Relaxed structures from a DFT study of these cases:
- HfI4 adsorbed on a full inhibitor layer of (dimethylamino)trimethylsilane (bound by SiMe3(NMe2) → SiC5H14N* + ½ H2; 1.9 per nm²) on bare Ru(0001)
- the reaction HfI4 → HfI3* + I* at a full inhibitor layer of (dimethylamino)trimethylsilane (bound by SiMe3(NMe2) → SiC5H14N* + ½ H2; 1.9 per nm²) on bare Ru(0001)
- the reaction [C5H14NSi]* + HfI4 → I* + [C5H14NSi]HfI3* at a full inhibitor layer of (dimethylamino)trimethylsilane (bound by SiMe3(NMe2) → SiC5H14N* + ½ H2; 1.9 per nm²) on bare Ru(0001)
- HfI4 adsorbed on a full inhibitor layer of (dimethylamino)trimethylsilane (bound by SiMe3(NMe2) → SiC5H14N* + ½ H2; 1.9 per nm²), less one molecule per cell, on bare Ru(0001)

They can include metastable forms and reference structures, such as a clean host or a free molecule. Learned potentials proposed many of the starting structures, and made any amorphous part.

A slab (C15H42HfI4N3Ru100Si3), relaxed in r2SCAN+rVV10 with the first 50 atoms held:
168
Lattice="13.485 0 0 -6.7425 11.6784 0 0 0 30" pbc="T T F"
Ru 0 1.557 6
Ru 2.697 1.557 6
Ru 5.394 1.557 6
Ru 8.091 1.557 6
Ru 10.788 1.557 6
Ru -1.349 3.893 6
Ru 1.348 3.893 6
Ru 4.045 3.893 6
Ru 6.742 3.893 6
Ru 9.439 3.893 6
Ru -2.697 6.229 6
Ru 0 6.229 6
Ru 2.697 6.229 6
Ru 5.394 6.229 6
Ru 8.091 6.229 6
Ru -4.046 8.564 6
Ru -1.349 8.564 6
Ru 1.348 8.564 6
Ru 4.045 8.564 6
Ru 6.742 8.564 6
Ru -5.394 10.9 6
Ru -2.697 10.9 6
Ru 0 10.9 6
Ru 2.697 10.9 6
Ru 5.394 10.9 6
Ru 1.348 0.779 8.126
Ru 4.045 0.779 8.126
Ru 6.742 0.779 8.126
Ru 9.439 0.779 8.126
Ru 12.136 0.779 8.126
Ru 0 3.114 8.126
Ru 2.697 3.114 8.126
Ru 5.394 3.114 8.126
Ru 8.091 3.114 8.126
Ru 10.788 3.114 8.126
Ru -1.349 5.45 8.126
Ru 1.348 5.45 8.126
Ru 4.045 5.45 8.126
Ru 6.742 5.45 8.126
Ru 9.439 5.45 8.126
Ru -2.697 7.786 8.126
Ru 0 7.786 8.126
Ru 2.697 7.786 8.126
Ru 5.394 7.786 8.126
Ru 8.091 7.786 8.126
Ru -4.046 10.121 8.126
Ru -1.349 10.121 8.126
Ru 1.348 10.121 8.126
Ru 4.045 10.121 8.126
Ru 6.742 10.121 8.126
Ru 0.001 1.569 10.248
Ru 2.695 1.564 10.247
Ru 4.052 3.902 10.248
Ru 0.003 6.219 10.249
Ru 8.079 6.225 10.248
Ru -1.342 8.561 10.249
Ru 4.035 8.566 10.247
Ru 6.737 8.561 10.249
Ru 0.011 10.892 10.249
Ru 5.399 1.564 10.255
Ru 8.09 1.562 10.252
Ru 10.784 1.553 10.251
Ru -1.335 3.89 10.258
Ru 1.343 3.889 10.261
Ru 6.74 3.905 10.258
Ru 9.443 3.892 10.251
Ru -2.694 6.222 10.255
Ru 2.696 6.228 10.257
Ru 5.4 6.224 10.262
Ru -4.057 8.555 10.251
Ru 1.347 8.572 10.262
Ru -5.396 10.914 10.251
Ru -2.684 10.894 10.252
Ru 2.688 10.89 10.258
Ru 5.386 10.901 10.255
Ru 1.349 0.745 12.325
Ru 4.063 0.801 12.278
Ru 6.734 0.82 12.28
Ru 9.46 0.796 12.292
Ru 12.105 0.752 12.278
Ru 2.732 3.129 12.31
Ru 5.4 3.097 12.291
Ru 8.101 3.087 12.292
Ru 10.764 3.121 12.291
Ru 9.48 5.435 12.278
Ru -1.365 5.453 12.291
Ru 1.373 5.466 12.292
Ru 4.017 5.462 12.292
Ru 0.002 7.749 12.311
Ru -2.684 7.76 12.28
Ru 2.705 7.756 12.29
Ru 5.365 7.803 12.309
Ru 8.122 7.8 12.326
Ru -4.045 10.122 12.277
Ru -1.376 10.138 12.328
Ru 4.06 10.131 12.29
Ru 6.717 10.124 12.28
Ru -0.006 3.099 12.399
Ru 6.76 5.449 12.399
Ru 1.342 10.135 12.4
C 1.342 0.295 14.413
C 8.51 8.01 14.416
C -1.743 10.358 14.421
H 3.034 3.541 14.475
H 0.226 7.265 14.454
H 4.852 7.86 14.469
H 9.081 0.414 14.712
N -0.077 2.961 14.688
H 11.286 2.983 14.709
H 7.955 3.605 14.713
N 6.911 5.453 14.688
H -3.998 7.601 14.718
H -5 9.06 14.749
N 1.27 10.258 14.687
H -6.24 11.327 14.716
H -1.879 11.408 14.727
H -4.476 11.475 14.746
H 7.311 0.59 14.777
H 12.008 1.358 14.772
H 9 5.045 14.774
H -2.638 9.809 14.753
H 5.605 3.814 14.92
H 0.929 4.813 14.921
H -0.84 4.912 14.922
H 4.803 5.394 14.915
H 2.384 8.467 14.911
H 3.344 9.957 14.913
C -1.368 2.392 15.125
C 8.05 4.621 15.127
C 1.414 11.661 15.127
Si 1.26 1.896 15.324
C 2.844 2.882 15.344
C 0.016 4.319 15.263
C 5.687 4.853 15.26
Si 7.161 7.143 15.324
C -0.249 7.756 15.325
C 5.513 8.017 15.342
C 2.406 9.504 15.256
Si -0.316 9.621 15.323
H 3.697 2.202 15.416
H -1.265 7.356 15.398
H 5.671 9.096 15.429
H 8.212 0.048 16.221
H 12.03 2.405 16.219
H 2.858 3.544 16.218
H 8.081 4.542 16.221
H 0.32 7.408 16.195
H 4.93 7.685 16.209
H 0.003 4.289 16.363
H 5.717 4.858 16.36
H 2.39 9.528 16.356
C 0.888 1.542 17.136
C 7.647 7.003 17.139
C -0.427 10.092 17.143
H 0.115 0.78 17.255
H 8.694 6.721 17.263
H -0.659 11.149 17.285
H 1.802 1.144 17.588
H 7.527 7.995 17.588
H -1.251 9.519 17.58
H 0.594 2.419 17.719
H 7.036 6.308 17.722
H 0.471 9.86 17.723
I 10.677 0.158 18.35
I 6.904 2.33 18.319
I 10.672 4.511 18.341
Hf 9.411 2.334 19.243
I 9.4 2.346 21.905

A slab (C15H42HfI4N3Ru100Si3), relaxed in r2SCAN+rVV10 with the first 50 atoms held:
168
Lattice="13.485 0 0 -6.7425 11.6784 0 0 0 30" pbc="T T F"
Ru 0 1.557 6
Ru 2.697 1.557 6
Ru 5.394 1.557 6
Ru 8.091 1.557 6
Ru 10.788 1.557 6
Ru -1.349 3.893 6
Ru 1.348 3.893 6
Ru 4.045 3.893 6
Ru 6.742 3.893 6
Ru 9.439 3.893 6
Ru -2.697 6.229 6
Ru 0 6.229 6
Ru 2.697 6.229 6
Ru 5.394 6.229 6
Ru 8.091 6.229 6
Ru -4.046 8.564 6
Ru -1.349 8.564 6
Ru 1.348 8.564 6
Ru 4.045 8.564 6
Ru 6.742 8.564 6
Ru -5.394 10.9 6
Ru -2.697 10.9 6
Ru 0 10.9 6
Ru 2.697 10.9 6
Ru 5.394 10.9 6
Ru 1.348 0.779 8.126
Ru 4.045 0.779 8.126
Ru 6.742 0.779 8.126
Ru 9.439 0.779 8.126
Ru 12.136 0.779 8.126
Ru 0 3.114 8.126
Ru 2.697 3.114 8.126
Ru 5.394 3.114 8.126
Ru 8.091 3.114 8.126
Ru 10.788 3.114 8.126
Ru -1.349 5.45 8.126
Ru 1.348 5.45 8.126
Ru 4.045 5.45 8.126
Ru 6.742 5.45 8.126
Ru 9.439 5.45 8.126
Ru -2.697 7.786 8.126
Ru 0 7.786 8.126
Ru 2.697 7.786 8.126
Ru 5.394 7.786 8.126
Ru 8.091 7.786 8.126
Ru -4.046 10.121 8.126
Ru -1.349 10.121 8.126
Ru 1.348 10.121 8.126
Ru 4.045 10.121 8.126
Ru 6.742 10.121 8.126
Ru 2.695 1.565 10.239
Ru 5.398 1.569 10.246
Ru 4.047 3.892 10.25
Ru -2.687 6.22 10.247
Ru -1.339 8.56 10.239
Ru 4.044 8.567 10.249
Ru 6.734 8.559 10.24
Ru 5.383 10.896 10.246
Ru 0.008 1.568 10.251
Ru 8.095 1.558 10.252
Ru 10.783 1.56 10.253
Ru -1.338 3.888 10.254
Ru 1.348 3.885 10.261
Ru 6.741 3.903 10.255
Ru 9.44 3.889 10.251
Ru -0.001 6.227 10.25
Ru 2.697 6.226 10.259
Ru 5.402 6.232 10.26
Ru 8.078 6.23 10.251
Ru -4.058 8.571 10.254
Ru 1.342 8.569 10.26
Ru -5.381 10.908 10.253
Ru -2.696 10.884 10.253
Ru 0.006 10.887 10.252
Ru 2.689 10.894 10.254
Ru 12.131 0.748 12.296
Ru 1.307 0.757 12.338
Ru 4.036 0.771 12.298
Ru 6.721 0.798 12.298
Ru 9.449 0.804 12.293
Ru 2.721 3.12 12.294
Ru 5.363 3.129 12.286
Ru 8.109 3.093 12.293
Ru 10.762 3.11 12.293
Ru 4.026 5.445 12.295
Ru -1.317 5.466 12.287
Ru 1.359 5.471 12.295
Ru 9.471 5.458 12.296
Ru -2.695 7.799 12.3
Ru -0.003 7.761 12.295
Ru 2.713 7.766 12.293
Ru 5.374 7.804 12.293
Ru 8.136 7.758 12.339
Ru -4.044 10.121 12.302
Ru 4.05 10.088 12.286
Ru 6.758 10.112 12.301
Ru -1.347 10.169 12.339
Ru 0.006 3.148 12.41
Ru 6.709 5.439 12.41
Ru 1.382 10.095 12.411
C 0.054 0.244 14.04
C 9.201 6.927 14.042
C -1.158 11.505 14.042
H 12.403 0.471 14.16
H 6.347 0.698 14.163
H 9.573 5.831 14.163
H 4.665 0.274 14.478
H -3.435 7.499 14.477
H 6.865 10.901 14.474
N -0.007 3.115 14.742
N 6.748 5.436 14.743
N 1.365 10.131 14.742
H 8.634 0.515 14.837
H 11.423 2.56 14.836
H 6.603 3.333 14.816
H 8.266 3.943 14.836
H -1.747 4.304 14.821
H 3.256 11.063 14.819
H 3.054 2.055 14.926
H -1.065 7.991 14.921
H 6.12 8.611 14.924
H 1.847 4.131 14.968
H 4.762 4.761 14.959
H 0.416 5.17 14.954
H 4.934 6.521 14.968
H 1.338 8.018 14.969
H 2.946 8.754 14.963
C -1.393 3.342 15.211
C 7.252 4.124 15.209
C 2.245 11.226 15.211
Si 0.626 1.5 15.296
C 0.813 4.211 15.306
C 5.389 5.59 15.309
Si 7.825 6.796 15.297
C 1.914 8.878 15.31
Si -0.353 10.378 15.294
C 2.444 1.589 15.705
C 6.833 8.322 15.701
C -1.174 8.753 15.698
H 2.801 0.56 15.825
H -2.245 8.949 15.813
H 7.541 9.15 15.816
H -1.443 3.367 16.308
H 7.254 4.066 16.305
H 2.291 11.257 16.307
H 0.78 4.2 16.407
H 5.417 5.569 16.41
H 1.915 8.914 16.411
H -0.8 8.359 16.649
H 2.601 2.112 16.653
H 6.305 8.197 16.652
H 6.816 0.653 16.817
H 12.195 0.91 16.81
H 9.295 5.439 16.818
C -0.216 1.076 16.923
C 8.612 6.284 16.926
C -0.307 11.313 16.925
H 0.217 0.146 17.303
H 9.197 7.128 17.305
H -1.33 11.388 17.308
H -0.072 1.84 17.692
H 7.877 6.028 17.695
H 0.29 10.809 17.691
I 7.016 3.001 19.316
I -2.253 4.116 19.319
I 3.346 11.587 19.323
Hf 9.445 2.344 20.211
I 9.442 2.347 22.875

A slab (C15H42N3Ru100Si3), relaxed in r2SCAN+rVV10 with the first 50 atoms held:
163
Lattice="13.485 0 0 -6.7425 11.6784 0 0 0 25" pbc="T T F"
Ru 0 1.557 6
Ru 2.697 1.557 6
Ru 5.394 1.557 6
Ru 8.091 1.557 6
Ru 10.788 1.557 6
Ru -1.349 3.893 6
Ru 1.348 3.893 6
Ru 4.045 3.893 6
Ru 6.742 3.893 6
Ru 9.439 3.893 6
Ru -2.697 6.229 6
Ru 0 6.229 6
Ru 2.697 6.229 6
Ru 5.394 6.229 6
Ru 8.091 6.229 6
Ru -4.046 8.564 6
Ru -1.349 8.564 6
Ru 1.348 8.564 6
Ru 4.045 8.564 6
Ru 6.742 8.564 6
Ru -5.394 10.9 6
Ru -2.697 10.9 6
Ru 0 10.9 6
Ru 2.697 10.9 6
Ru 5.394 10.9 6
Ru 1.348 0.779 8.126
Ru 4.045 0.779 8.126
Ru 6.742 0.779 8.126
Ru 9.439 0.779 8.126
Ru 12.136 0.779 8.126
Ru 0 3.114 8.126
Ru 2.697 3.114 8.126
Ru 5.394 3.114 8.126
Ru 8.091 3.114 8.126
Ru 10.788 3.114 8.126
Ru -1.349 5.45 8.126
Ru 1.348 5.45 8.126
Ru 4.045 5.45 8.126
Ru 6.742 5.45 8.126
Ru 9.439 5.45 8.126
Ru -2.697 7.786 8.126
Ru 0 7.786 8.126
Ru 2.697 7.786 8.126
Ru 5.394 7.786 8.126
Ru 8.091 7.786 8.126
Ru -4.046 10.121 8.126
Ru -1.349 10.121 8.126
Ru 1.348 10.121 8.126
Ru 4.045 10.121 8.126
Ru 6.742 10.121 8.126
Ru 2.694 1.565 10.239
Ru 5.398 1.569 10.245
Ru 4.046 3.892 10.249
Ru -2.687 6.22 10.246
Ru -0.001 6.228 10.25
Ru -1.339 8.56 10.239
Ru 4.045 8.566 10.249
Ru 6.734 8.559 10.24
Ru 5.384 10.895 10.245
Ru 0.008 1.568 10.251
Ru 8.095 1.559 10.251
Ru 10.783 1.56 10.253
Ru -1.338 3.888 10.254
Ru 1.348 3.885 10.261
Ru 6.741 3.903 10.255
Ru 9.44 3.889 10.251
Ru 2.697 6.227 10.257
Ru 5.402 6.232 10.261
Ru 8.078 6.23 10.251
Ru -4.059 8.57 10.253
Ru 1.342 8.569 10.261
Ru -5.382 10.908 10.252
Ru -2.696 10.884 10.252
Ru 0.007 10.887 10.252
Ru 2.688 10.894 10.254
Ru 12.131 0.749 12.296
Ru 1.307 0.757 12.338
Ru 4.036 0.77 12.297
Ru 6.722 0.799 12.297
Ru 9.448 0.804 12.293
Ru 2.721 3.12 12.295
Ru 5.361 3.129 12.286
Ru 8.11 3.093 12.293
Ru 10.762 3.109 12.293
Ru 4.026 5.444 12.294
Ru -1.317 5.467 12.287
Ru 1.358 5.472 12.294
Ru 9.47 5.457 12.296
Ru -2.696 7.799 12.299
Ru -0.004 7.761 12.295
Ru 2.714 7.766 12.293
Ru 5.374 7.804 12.294
Ru 8.136 7.758 12.339
Ru -4.045 10.12 12.299
Ru 4.051 10.088 12.286
Ru 6.758 10.113 12.3
Ru -1.347 10.168 12.339
Ru 0.006 3.149 12.411
Ru 6.709 5.438 12.411
Ru 1.382 10.095 12.412
C 0.051 0.245 14.041
C 9.203 6.925 14.043
C -1.156 11.507 14.043
H 12.399 0.471 14.159
H 6.349 0.701 14.162
H 9.576 5.828 14.161
H 4.667 0.277 14.478
H -3.433 7.496 14.477
H 6.863 10.902 14.475
N -0.005 3.118 14.749
N 6.744 5.437 14.748
N 1.365 10.127 14.748
H 8.642 0.507 14.847
H 11.426 2.571 14.848
H 6.591 3.335 14.822
H 8.255 3.94 14.846
H -1.741 4.312 14.827
H 3.259 11.051 14.825
H 3.052 2.052 14.931
H -1.069 7.996 14.926
H 6.126 8.611 14.929
H 1.853 4.128 14.965
H 4.755 4.772 14.957
H 0.427 5.172 14.953
H 4.935 6.53 14.966
H 1.33 8.013 14.966
H 2.94 8.742 14.96
C -1.388 3.352 15.221
C 7.241 4.124 15.218
C 2.25 11.216 15.22
Si 0.625 1.5 15.293
C 0.822 4.212 15.307
C 5.384 5.598 15.309
Si 7.826 6.794 15.293
C 1.909 8.87 15.31
Si -0.353 10.38 15.291
C 2.441 1.586 15.709
C 6.838 8.321 15.706
C -1.176 8.758 15.703
H 2.797 0.556 15.828
H -2.248 8.955 15.818
H 7.548 9.149 15.82
H -1.435 3.379 16.318
H 7.24 4.067 16.315
H 2.298 11.244 16.316
H 0.792 4.204 16.408
H 5.407 5.578 16.41
H 1.912 8.901 16.411
H 2.597 2.108 16.658
H 6.311 8.195 16.656
H -0.802 8.365 16.653
H 6.816 0.652 16.82
H 12.197 0.909 16.813
H 9.296 5.44 16.819
C -0.215 1.077 16.925
C 8.611 6.284 16.927
C -0.306 11.313 16.927
H 0.224 0.148 17.303
H 9.192 7.131 17.305
H -1.33 11.384 17.307
H -0.065 1.842 17.692
H 7.873 6.031 17.694
H 0.288 10.804 17.691

A slab (C15H42N3Ru100Si3), relaxed in r2SCAN+rVV10 with the first 50 atoms held:
163
Lattice="13.485 0 0 -6.7425 11.6784 0 0 0 25" pbc="T T F"
Ru 0 1.557 6
Ru 2.697 1.557 6
Ru 5.394 1.557 6
Ru 8.091 1.557 6
Ru 10.788 1.557 6
Ru -1.349 3.893 6
Ru 1.348 3.893 6
Ru 4.045 3.893 6
Ru 6.742 3.893 6
Ru 9.439 3.893 6
Ru -2.697 6.229 6
Ru 0 6.229 6
Ru 2.697 6.229 6
Ru 5.394 6.229 6
Ru 8.091 6.229 6
Ru -4.046 8.564 6
Ru -1.349 8.564 6
Ru 1.348 8.564 6
Ru 4.045 8.564 6
Ru 6.742 8.564 6
Ru -5.394 10.9 6
Ru -2.697 10.9 6
Ru 0 10.9 6
Ru 2.697 10.9 6
Ru 5.394 10.9 6
Ru 1.348 0.779 8.126
Ru 4.045 0.779 8.126
Ru 6.742 0.779 8.126
Ru 9.439 0.779 8.126
Ru 12.136 0.779 8.126
Ru 0 3.114 8.126
Ru 2.697 3.114 8.126
Ru 5.394 3.114 8.126
Ru 8.091 3.114 8.126
Ru 10.788 3.114 8.126
Ru -1.349 5.45 8.126
Ru 1.348 5.45 8.126
Ru 4.045 5.45 8.126
Ru 6.742 5.45 8.126
Ru 9.439 5.45 8.126
Ru -2.697 7.786 8.126
Ru 0 7.786 8.126
Ru 2.697 7.786 8.126
Ru 5.394 7.786 8.126
Ru 8.091 7.786 8.126
Ru -4.046 10.121 8.126
Ru -1.349 10.121 8.126
Ru 1.348 10.121 8.126
Ru 4.045 10.121 8.126
Ru 6.742 10.121 8.126
Ru 2.702 1.556 10.215
Ru 4.048 3.9 10.247
Ru -0.003 6.218 10.249
Ru 8.091 6.242 10.194
Ru 1.349 8.547 10.212
Ru -4.05 8.56 10.244
Ru -1.344 8.566 10.244
Ru -5.386 10.904 10.24
Ru -2.694 10.908 10.243
Ru -0.004 10.888 10.244
Ru 0.002 1.564 10.252
Ru 5.398 1.561 10.267
Ru 8.088 1.567 10.273
Ru 10.781 1.566 10.258
Ru -1.345 3.885 10.263
Ru 1.341 3.882 10.251
Ru 6.759 3.913 10.284
Ru 9.421 3.88 10.281
Ru -2.687 6.217 10.254
Ru 2.698 6.218 10.256
Ru 5.412 6.223 10.262
Ru 4.04 8.573 10.254
Ru 6.731 8.557 10.251
Ru 2.71 10.891 10.251
Ru 5.374 10.893 10.268
Ru 6.72 0.725 12.311
Ru 1.318 0.759 12.315
Ru 4.037 0.774 12.294
Ru 9.426 0.764 12.322
Ru 12.141 0.776 12.302
Ru 2.709 3.095 12.265
Ru 5.348 3.102 12.3
Ru 10.776 3.119 12.3
Ru -1.338 5.467 12.295
Ru 1.355 5.462 12.286
Ru 4.036 5.453 12.288
Ru 9.492 5.451 12.314
Ru -2.652 7.803 12.287
Ru -0.008 7.773 12.289
Ru 2.689 7.751 12.27
Ru 5.367 7.785 12.29
Ru 8.11 7.89 12.341
Ru -4.01 10.098 12.297
Ru -1.403 10.11 12.294
Ru 1.347 10.135 12.29
Ru 6.775 10.108 12.31
Ru 0.018 3.136 12.412
Ru 4.024 10.044 12.41
Ru 8.044 3.079 12.453
Ru 6.732 5.473 12.511
C 8.176 6.393 13.691
C 0.129 0.241 14.011
H 9.189 5.802 14.026
C 1.422 11.397 13.999
H 12.484 0.477 14.137
H 8.98 0.503 14.22
H 7.201 0.191 14.313
H 6.967 10.879 14.403
H 4.311 3.353 14.625
H 8.041 6.914 14.642
N 0.16 3.089 14.746
Si 6.504 4.689 14.724
H 3.067 7.544 14.695
H 3.194 1.614 14.84
H 0.786 7.891 14.759
H 11.587 2.636 14.913
N 7.637 3.236 14.865
H 2.079 3.976 14.909
H -1.513 4.363 14.864
H 0.724 5.118 14.906
H 4.788 7.895 14.898
N 3.555 9.605 14.924
H 6.063 1.826 15.134
H 9.493 4.249 15.074
H 4.137 5.013 15.161
C 3.781 8.184 15.227
Si 0.734 1.445 15.293
C -1.191 3.394 15.26
C 1.063 4.138 15.265
C 4.77 4.121 15.254
Si 1.859 10.115 15.286
H -0.338 9.058 15.435
H 5.538 10.062 15.417
H 9.508 2.537 15.492
C 0.687 8.68 15.511
H 4.417 11.435 15.51
C 6.955 2.189 15.647
C 8.919 3.458 15.55
C 2.55 1.349 15.68
C 4.533 10.37 15.707
H 7.633 1.357 15.818
H 2.756 0.298 15.912
H 4.741 3.785 16.296
C 6.879 5.718 16.288
H 6.311 6.653 16.25
H 3.694 7.982 16.307
H -1.206 3.436 16.357
H 1.06 4.151 16.366
H 7.925 5.976 16.453
H 0.813 8.237 16.504
H 2.817 1.95 16.553
H 6.667 2.576 16.635
H 8.768 3.703 16.611
H 4.422 10.196 16.786
H 12.306 1.099 16.926
C -0.09 1.104 16.953
C 1.871 10.918 16.995
H 9.2 0.158 17.064
H 6.53 5.167 17.167
H 0.238 0.121 17.305
H 0.842 11.156 17.276
H 0.223 1.834 17.705
H 2.252 10.219 17.746

A slab (C15H42HfI4N3Ru100Si3), relaxed in r2SCAN+rVV10 with the first 50 atoms held:
168
Lattice="13.485 0 0 -6.7425 11.6784 0 0 0 30" pbc="T T F"
Ru 0 1.557 6
Ru 2.697 1.557 6
Ru 5.394 1.557 6
Ru 8.091 1.557 6
Ru 10.788 1.557 6
Ru -1.349 3.893 6
Ru 1.348 3.893 6
Ru 4.045 3.893 6
Ru 6.742 3.893 6
Ru 9.439 3.893 6
Ru -2.697 6.229 6
Ru 0 6.229 6
Ru 2.697 6.229 6
Ru 5.394 6.229 6
Ru 8.091 6.229 6
Ru -4.046 8.564 6
Ru -1.349 8.564 6
Ru 1.348 8.564 6
Ru 4.045 8.564 6
Ru 6.742 8.564 6
Ru -5.394 10.9 6
Ru -2.697 10.9 6
Ru 0 10.9 6
Ru 2.697 10.9 6
Ru 5.394 10.9 6
Ru 1.348 0.779 8.126
Ru 4.045 0.779 8.126
Ru 6.742 0.779 8.126
Ru 9.439 0.779 8.126
Ru 12.136 0.779 8.126
Ru 0 3.114 8.126
Ru 2.697 3.114 8.126
Ru 5.394 3.114 8.126
Ru 8.091 3.114 8.126
Ru 10.788 3.114 8.126
Ru -1.349 5.45 8.126
Ru 1.348 5.45 8.126
Ru 4.045 5.45 8.126
Ru 6.742 5.45 8.126
Ru 9.439 5.45 8.126
Ru -2.697 7.786 8.126
Ru 0 7.786 8.126
Ru 2.697 7.786 8.126
Ru 5.394 7.786 8.126
Ru 8.091 7.786 8.126
Ru -4.046 10.121 8.126
Ru -1.349 10.121 8.126
Ru 1.348 10.121 8.126
Ru 4.045 10.121 8.126
Ru 6.742 10.121 8.126
Ru 2.696 1.556 10.212
Ru 4.043 3.904 10.248
Ru -2.702 6.216 10.246
Ru 5.409 6.201 10.241
Ru 8.093 6.219 10.178
Ru -4.048 8.576 10.249
Ru -1.338 8.572 10.232
Ru 4.036 8.562 10.233
Ru 6.744 8.573 10.222
Ru -2.691 10.898 10.226
Ru 5.388 10.899 10.241
Ru 0.01 1.569 10.255
Ru 5.402 1.564 10.264
Ru 8.092 1.559 10.266
Ru 10.776 1.566 10.252
Ru -1.342 3.88 10.273
Ru 1.336 3.884 10.267
Ru 6.747 3.904 10.292
Ru 9.43 3.881 10.28
Ru 0.002 6.217 10.25
Ru 2.695 6.226 10.265
Ru 1.358 8.564 10.279
Ru -5.389 10.898 10.257
Ru 0.023 10.893 10.262
Ru 2.687 10.893 10.259
Ru 1.288 0.771 12.341
Ru 4.009 0.765 12.276
Ru 6.762 0.77 12.28
Ru 9.464 0.782 12.289
Ru 12.13 0.754 12.282
Ru 2.668 3.12 12.268
Ru 5.339 3.101 12.344
Ru 10.773 3.093 12.297
Ru -1.344 5.438 12.301
Ru 1.372 5.437 12.29
Ru 4.02 5.436 12.288
Ru 9.439 5.435 12.293
Ru -2.634 7.753 12.299
Ru 0.025 7.769 12.297
Ru 2.722 7.766 12.333
Ru 5.39 7.776 12.266
Ru 8.037 7.764 12.312
Ru -1.334 10.126 12.283
Ru 4.044 10.109 12.296
Ru 6.778 10.122 12.298
Ru 0.004 3.117 12.417
Ru 8.115 3.066 12.425
Ru 1.342 10.095 12.403
Ru -4.056 10.16 12.405
Ru 6.723 5.448 12.495
C 8.068 6.365 13.822
C 0.035 0.177 14.013
H 12.362 0.341 14.098
H 4.303 2.488 14.055
H 9.047 5.717 14.053
Hf -4.238 8.457 14.387
H 6.858 10.818 14.424
H 6.567 1.314 14.477
Si 6.35 4.249 14.498
I 4.393 8.644 14.547
C 1.299 10.214 14.605
I -2.531 10.94 14.604
N 7.746 3.065 14.692
H -1.85 4.183 14.673
I -1.638 7.06 14.72
H 2.183 10.86 14.719
H 11.357 2.438 14.753
N -0.1 2.998 14.755
C 4.792 3.173 14.799
H 0.424 10.85 14.767
H 0.436 5.027 14.892
H 7.749 6.533 14.865
H 8.25 1.06 14.997
H 1.417 6.972 15.039
C 7.383 1.71 15.101
C -1.502 3.254 15.128
H 1.782 3.909 15.09
H 4.019 3.887 15.092
C 0.732 4.073 15.329
H 9.252 4.428 15.34
Si 0.378 1.365 15.407
H 2.847 1.773 15.549
H 5.025 2.517 15.643
H 9.589 2.717 15.622
C 8.809 3.478 15.622
H 5.479 5.981 16.035
H 7.04 1.674 16.148
C 6.23 5.192 16.142
C 1.583 7.307 16.067
C 2.044 1.466 16.211
H -1.63 3.331 16.216
Si 1.363 9.173 16.179
H 2.582 6.965 16.34
H 11.664 0.751 16.438
H 0.609 4.137 16.419
H 7.144 5.666 16.499
H 2.284 0.485 16.63
H 8.413 3.56 16.642
H 0.867 6.802 16.722
H -1.117 9.156 16.734
C 12.69 0.885 16.787
H 8.831 0.112 16.902
H 5.885 4.51 16.926
I 8.047 8.903 16.89
H 1.989 2.171 17.045
C -0.194 9.519 17.186
N 2.688 9.792 17.159
H 6.286 11.599 17.176
H -0.317 10.592 17.358
H -0.802 1.593 17.62
H 3.603 7.982 17.73
C 2.543 11.147 17.658
H 3.521 11.567 17.914
C 3.412 8.981 18.117
H -0.1 9.041 18.167
H 4.387 9.438 18.331
H 1.918 11.2 18.565
H 2.881 8.877 19.078
